Relaxed structures: P4/nmm LiOH(001) on P4/nmm BiOBr(001)

5 cells of LiOH(001) on 4 of BiOBr(001), with [2-10] along [100]; the film is strained by +0.2% and +0.2% in the plane and +0.0% along its normal. The learned potential PET-MAD placed the film on the substrate, for up to three pairs of terminations. DFT then relaxed up to 6 Å on each side of the interface, with the rest of the substrate held and the rest of the film rigid, and the same atoms of each slab alone.

The interface (24 Bi, 24 Br, 50 H, 50 Li and 74 O atoms), relaxed in r2SCAN+rVV10:
222
Lattice="7.8514 0 0 0 7.8514 0 0 0 57.6" pbc="T T F"
Br 1.959 0.004 6.814
Br 5.885 0.004 6.814
Br 1.959 3.93 6.814
Br 5.885 3.93 6.814
Bi 3.92 1.962 8.407
Bi 7.846 1.962 8.407
Bi 3.92 5.888 8.407
Bi 7.846 5.888 8.407
O 3.923 0.003 9.649
O 7.849 0.003 9.649
O 1.96 1.964 9.649
O 5.886 1.964 9.649
O 3.923 3.929 9.649
O 7.849 3.929 9.649
O 1.96 5.89 9.649
O 5.886 5.89 9.649
Bi 1.96 0.003 10.894
Bi 5.886 0.003 10.894
Bi 1.96 3.929 10.894
Bi 5.886 3.929 10.894
Br 0 1.963 12.435
Br 3.926 1.963 12.435
Br 0 5.889 12.435
Br 3.926 5.889 12.435
Br 1.963 0 14.988
Br 5.889 0 14.988
Br 1.963 3.926 14.988
Br 5.889 3.926 14.988
Bi 0 1.963 16.536
Bi 3.926 1.963 16.536
Bi 0 5.889 16.536
Bi 3.926 5.889 16.536
O 0 0 17.785
O 3.926 0 17.785
O 1.963 1.963 17.785
O 5.889 1.963 17.785
O 0 3.926 17.785
O 3.926 3.926 17.785
O 1.963 5.889 17.785
O 5.889 5.889 17.785
Bi 1.963 0 19.033
Bi 5.889 0 19.033
Bi 1.963 3.926 19.033
Bi 5.889 3.926 19.033
Br 0 1.963 20.581
Br 3.926 1.963 20.581
Br 0 5.889 20.581
Br 3.926 5.889 20.581
Br 1.963 0 23.134
Br 5.889 0 23.134
Br 1.963 3.926 23.134
Br 5.889 3.926 23.134
Bi 0 1.963 24.672
Bi 3.925 1.964 24.669
Bi 0 5.888 24.673
Bi 3.924 5.888 24.67
O 0.001 0.002 25.912
O 3.923 -0.001 25.911
O 1.963 1.964 25.914
O 5.885 1.964 25.911
O 0.001 3.927 25.915
O 3.924 3.924 25.915
O 1.966 5.887 25.915
O 5.888 5.886 25.911
Bi 5.886 7.85 27.146
Bi 1.964 0.003 27.151
Bi 1.965 3.926 27.152
Bi 5.886 3.924 27.151
Br 3.914 1.938 28.733
Br 7.822 1.965 28.707
Br 0.015 5.913 28.701
Br 3.95 5.873 28.726
H 5.866 0.251 30.847
H 4.254 3.452 30.942
H 2.643 6.496 30.945
H 1.206 1.86 30.966
H 7.447 4.906 30.987
O 5.859 0.244 31.805
O 1.173 1.832 31.923
O 4.282 3.421 31.899
O 7.423 4.932 31.944
O 2.676 6.533 31.901
Li 1.928 0.255 32.746
Li 7.425 1.032 32.671
Li 5.074 1.818 32.658
Li 3.489 4.978 32.74
Li 6.632 6.532 32.689
Li 4.281 7.32 32.658
Li 2.732 2.615 32.756
Li 0.364 3.377 32.775
Li 5.848 4.175 32.76
Li 1.128 5.743 32.766
O 3.532 1.027 33.546
O 6.624 2.571 33.557
O 1.938 4.18 33.606
O 5.063 5.777 33.554
O 0.332 7.331 33.561
H 3.581 1.011 34.505
H 6.603 2.514 34.516
H 5.055 5.82 34.514
H 0.29 7.349 34.52
H 1.946 4.183 34.566
H 5.846 0.245 35.057
H 1.143 1.821 35.057
H 4.277 3.398 35.057
H 7.411 4.955 35.057
H 2.693 6.534 35.057
O 5.847 0.252 36.018
O 1.136 1.822 36.018
O 4.277 3.392 36.018
O 7.417 4.963 36.018
O 2.706 6.533 36.018
Li 1.92 0.251 36.857
Li 7.416 1.037 36.858
Li 5.06 1.822 36.857
Li 2.705 2.607 36.858
Li 0.35 3.392 36.857
Li 5.846 4.177 36.858
Li 3.49 4.962 36.857
Li 1.135 5.748 36.858
Li 6.631 6.532 36.857
Li 4.276 7.318 36.858
O 3.49 1.037 37.696
O 6.63 2.607 37.696
O 1.92 4.178 37.696
O 5.06 5.748 37.696
O 0.349 7.318 37.696
H 3.49 1.038 38.66
H 6.631 2.608 38.66
H 1.92 4.179 38.66
H 5.06 5.749 38.66
H 0.35 7.319 38.66
H 5.848 0.252 39.141
H 1.137 1.823 39.141
H 4.278 3.393 39.141
H 7.418 4.963 39.141
H 2.707 6.534 39.141
O 5.847 0.252 40.105
O 1.136 1.822 40.105
O 4.277 3.392 40.105
O 7.417 4.963 40.105
O 2.706 6.533 40.105
Li 1.92 0.251 40.943
Li 7.416 1.037 40.944
Li 5.06 1.822 40.943
Li 2.705 2.607 40.944
Li 0.35 3.392 40.943
Li 5.846 4.177 40.944
Li 3.49 4.962 40.943
Li 1.135 5.748 40.944
Li 6.631 6.532 40.943
Li 4.276 7.318 40.944
O 3.49 1.037 41.782
O 6.63 2.607 41.782
O 1.92 4.178 41.782
O 5.06 5.748 41.782
O 0.349 7.318 41.782
H 3.49 1.038 42.746
H 6.631 2.608 42.746
H 1.92 4.179 42.746
H 5.06 5.749 42.746
H 0.35 7.319 42.746
H 5.848 0.252 43.227
H 1.137 1.823 43.227
H 4.278 3.393 43.227
H 7.418 4.963 43.227
H 2.707 6.534 43.227
O 5.847 0.252 44.191
O 1.136 1.822 44.191
O 4.277 3.392 44.191
O 7.417 4.963 44.191
O 2.706 6.533 44.191
Li 1.92 0.251 45.03
Li 7.416 1.037 45.03
Li 5.06 1.822 45.03
Li 2.705 2.607 45.03
Li 0.35 3.392 45.03
Li 5.846 4.177 45.03
Li 3.49 4.962 45.03
Li 1.135 5.748 45.03
Li 6.631 6.532 45.03
Li 4.276 7.318 45.03
O 3.49 1.037 45.868
O 6.63 2.607 45.868
O 1.92 4.178 45.868
O 5.06 5.748 45.868
O 0.349 7.318 45.868
H 3.483 1.034 46.828
H 6.624 2.604 46.828
H 1.913 4.175 46.828
H 5.053 5.745 46.828
H 0.343 7.315 46.828
H 5.845 0.244 47.303
H 1.134 1.815 47.303
H 4.274 3.385 47.303
H 7.415 4.955 47.303
H 2.704 6.525 47.303
O 5.856 0.25 48.263
O 1.145 1.82 48.263
O 4.286 3.391 48.263
O 7.427 4.961 48.263
O 2.716 6.531 48.263
Li 1.927 0.25 49.102
Li 7.424 1.035 49.103
Li 5.067 1.82 49.102
Li 2.713 2.605 49.103
Li 0.357 3.39 49.102
Li 5.854 4.176 49.103
Li 3.497 4.961 49.102
Li 1.143 5.746 49.103
Li 6.638 6.531 49.102
Li 4.283 7.316 49.103
O 3.499 1.035 49.94
O 6.639 2.605 49.94
O 1.929 4.176 49.94
O 5.069 5.746 49.94
O 0.358 7.316 49.94
H 3.498 1.029 50.896
H 6.638 2.6 50.896
H 1.927 4.17 50.896
H 5.068 5.74 50.896
H 0.357 7.311 50.896

The strained slab of P4/nmm LiOH(001) alone (50 H, 50 Li and 50 O atoms), relaxed in r2SCAN+rVV10:
150
Lattice="7.8514 0 0 0 7.8514 0 0 0 33.6" pbc="T T F"
H 5.849 0.249 6.846
H 1.138 1.819 6.846
H 4.278 3.39 6.846
H 7.419 4.96 6.846
H 2.708 6.53 6.846
O 5.849 0.253 7.802
O 1.138 1.823 7.802
O 4.279 3.394 7.802
O 7.419 4.964 7.802
O 2.708 6.534 7.802
Li 1.923 0.253 8.639
Li 7.419 1.039 8.641
Li 5.064 1.824 8.639
Li 2.708 2.609 8.641
Li 0.353 3.394 8.639
Li 5.848 4.179 8.641
Li 3.493 4.964 8.639
Li 1.138 5.75 8.641
Li 6.634 6.534 8.639
Li 4.278 7.32 8.641
O 3.495 1.039 9.479
O 6.636 2.609 9.479
O 1.925 4.179 9.479
O 5.065 5.75 9.479
O 0.354 7.32 9.479
H 3.486 1.034 10.439
H 6.626 2.604 10.439
H 1.915 4.175 10.439
H 5.056 5.745 10.439
H 0.345 7.315 10.439
H 5.846 0.254 10.917
H 1.135 1.824 10.917
H 4.276 3.395 10.917
H 7.416 4.965 10.917
H 2.705 6.535 10.917
O 5.851 0.255 11.876
O 1.14 1.825 11.876
O 4.28 3.396 11.876
O 7.421 4.966 11.876
O 2.71 6.536 11.876
Li 1.924 0.255 12.715
Li 7.42 1.04 12.716
Li 5.064 1.825 12.715
Li 2.709 2.611 12.716
Li 0.354 3.395 12.715
Li 5.85 4.181 12.716
Li 3.494 4.965 12.715
Li 1.139 5.751 12.716
Li 6.635 6.536 12.715
Li 4.28 7.321 12.716
O 3.494 1.04 13.554
O 6.635 2.611 13.554
O 1.924 4.181 13.554
O 5.064 5.751 13.554
O 0.353 7.322 13.554
H 3.494 1.042 14.518
H 6.635 2.612 14.518
H 1.924 4.182 14.518
H 5.064 5.752 14.518
H 0.354 7.323 14.518
H 5.852 0.256 14.999
H 1.141 1.826 14.999
H 4.282 3.396 14.999
H 7.422 4.967 14.999
H 2.711 6.537 14.999
O 5.851 0.255 15.963
O 1.14 1.825 15.963
O 4.28 3.396 15.963
O 7.421 4.966 15.963
O 2.71 6.536 15.963
Li 1.924 0.255 16.801
Li 7.42 1.04 16.802
Li 5.064 1.825 16.801
Li 2.709 2.611 16.802
Li 0.354 3.395 16.801
Li 5.85 4.181 16.802
Li 3.494 4.965 16.801
Li 1.139 5.751 16.802
Li 6.635 6.536 16.801
Li 4.28 7.321 16.802
O 3.494 1.04 17.64
O 6.635 2.611 17.64
O 1.924 4.181 17.64
O 5.064 5.751 17.64
O 0.353 7.322 17.64
H 3.494 1.042 18.604
H 6.635 2.612 18.604
H 1.924 4.182 18.604
H 5.064 5.752 18.604
H 0.354 7.323 18.604
H 5.852 0.256 19.085
H 1.141 1.826 19.085
H 4.282 3.396 19.085
H 7.422 4.967 19.085
H 2.711 6.537 19.085
O 5.851 0.255 20.049
O 1.14 1.825 20.049
O 4.28 3.396 20.049
O 7.421 4.966 20.049
O 2.71 6.536 20.049
Li 1.924 0.255 20.887
Li 7.42 1.04 20.888
Li 5.064 1.825 20.887
Li 2.709 2.611 20.888
Li 0.354 3.395 20.887
Li 5.85 4.181 20.888
Li 3.494 4.965 20.887
Li 1.139 5.751 20.888
Li 6.635 6.536 20.887
Li 4.28 7.321 20.888
O 3.494 1.04 21.727
O 6.635 2.611 21.727
O 1.924 4.181 21.727
O 5.064 5.751 21.727
O 0.353 7.322 21.727
H 3.487 1.038 22.686
H 6.628 2.608 22.686
H 1.917 4.178 22.686
H 5.058 5.749 22.686
H 0.347 7.319 22.686
H 5.848 0.248 23.161
H 1.138 1.818 23.161
H 4.278 3.388 23.161
H 7.419 4.958 23.161
H 2.708 6.529 23.161
O 5.86 0.254 24.12
O 1.149 1.824 24.12
O 4.29 3.394 24.12
O 7.431 4.964 24.12
O 2.72 6.535 24.12
Li 1.931 0.253 24.96
Li 7.428 1.039 24.961
Li 5.071 1.824 24.96
Li 2.717 2.609 24.961
Li 0.361 3.394 24.96
Li 5.858 4.179 24.961
Li 3.501 4.964 24.96
Li 1.147 5.749 24.961
Li 6.642 6.534 24.96
Li 4.287 7.32 24.961
O 3.503 1.038 25.798
O 6.643 2.609 25.798
O 1.933 4.179 25.798
O 5.073 5.749 25.798
O 0.362 7.32 25.798
H 3.502 1.033 26.754
H 6.642 2.603 26.754
H 1.931 4.173 26.754
H 5.072 5.744 26.754
H 0.361 7.314 26.754
